Relaxed structures from a DFT study of the aqueous oxidation of the Si-C bond of Si(OH)3-CH3 (a cluster model of a low-k organosilicate) by H2O2 with F⁻; 3 further explicit waters, its parts already together, multistep oxidation

They can include metastable forms and fragments. Learned potentials proposed many of the starting structures.

The reactants' complex (1 C, 1 F, 14 H, 8 O and 1 Si atoms, charge -1, singlet), relaxed in B3LYP-D4 in a continuum of water:
25
pbc="F F F"
O -1.065 -1.084 2.053
Si -1.46 0.127 1.016
O -0.172 1.169 0.881
O -1.828 -0.475 -0.476
C -2.928 1.051 1.637
O 0.825 -2.862 -1.254
O 0.201 -1.704 -1.845
F 0.995 -2.356 1.225
O 2.08 0.207 -1.884
O 0.354 2.283 -1.576
O 2.23 -0.065 0.919
H -0.275 -1.644 1.783
H 2.377 -0.007 -0.048
H -1.112 -0.957 -0.958
H -2.746 1.438 2.652
H -3.153 1.906 0.979
H -3.816 0.401 1.669
H 0.856 -2.646 -0.264
H 0.945 -1.042 -1.919
H 1.534 1.036 -1.883
H 2.714 0.293 -2.611
H 0.096 1.981 -0.67
H 0.75 3.158 -1.448
H 1.86 -0.977 1.061
H 0.739 0.768 0.961

The products' complex (1 C, 1 F, 14 H, 8 O and 1 Si atoms, charge -1, singlet), relaxed in B3LYP-D4 in a continuum of water:
25
pbc="F F F"
O -1.933 -1.042 0.671
Si -1.32 -1.181 -0.834
O -1.502 0.158 -1.727
O -2.023 -2.472 -1.562
C 0.86 -2.634 -0.083
O 2.13 0.531 -0.389
O 0.291 -1.531 -0.797
F -1.352 2.391 -0.569
O 1.078 2.932 -1.248
O 1.477 0.797 2.245
O -1.229 1.267 1.798
H -1.701 -0.205 1.171
H -1.455 1.066 -1.278
H -2.99 -2.529 -1.573
H 0.475 -3.59 -0.473
H 1.949 -2.604 -0.222
H 0.632 -2.563 0.992
H 1.779 1.387 -0.737
H 1.463 -0.144 -0.642
H 1.4 3.653 -0.687
H 0.127 2.787 -0.971
H 1.774 0.671 1.305
H 1.592 -0.07 2.662
H -0.271 1.137 1.997
H -1.252 1.788 0.951

An intermediate (1 C, 1 F, 14 H, 8 O and 1 Si atoms, charge -1, singlet), relaxed in B3LYP-D4 in a continuum of water:
25
pbc="F F F"
O -0.727 1.877 0.759
Si -0.34 0.341 -0.183
O -1.727 0.522 -1.134
O -0.546 -0.526 1.257
C 1.283 1.084 -0.756
O -0.703 -2.35 -0.76
O 0.111 -1.187 -1.09
F 0.933 2.872 2.121
O 2.51 -2.177 -0.186
O 1.352 0.29 3.166
O -2.776 -1.616 -2.392
H -1.501 1.788 1.337
H -2.267 1.299 -0.927
H -0.582 -1.483 1.093
H 2.031 0.998 0.049
H 1.163 2.154 -0.984
H 1.688 0.579 -1.644
H -1.468 -2.255 -1.385
H 0.18 2.429 1.487
H 1.661 -1.796 -0.52
H 2.721 -1.643 0.594
H 1.344 1.238 2.931
H 0.69 -0.092 2.549
H -2.544 -1.611 -3.333
H -2.488 -0.733 -2.048
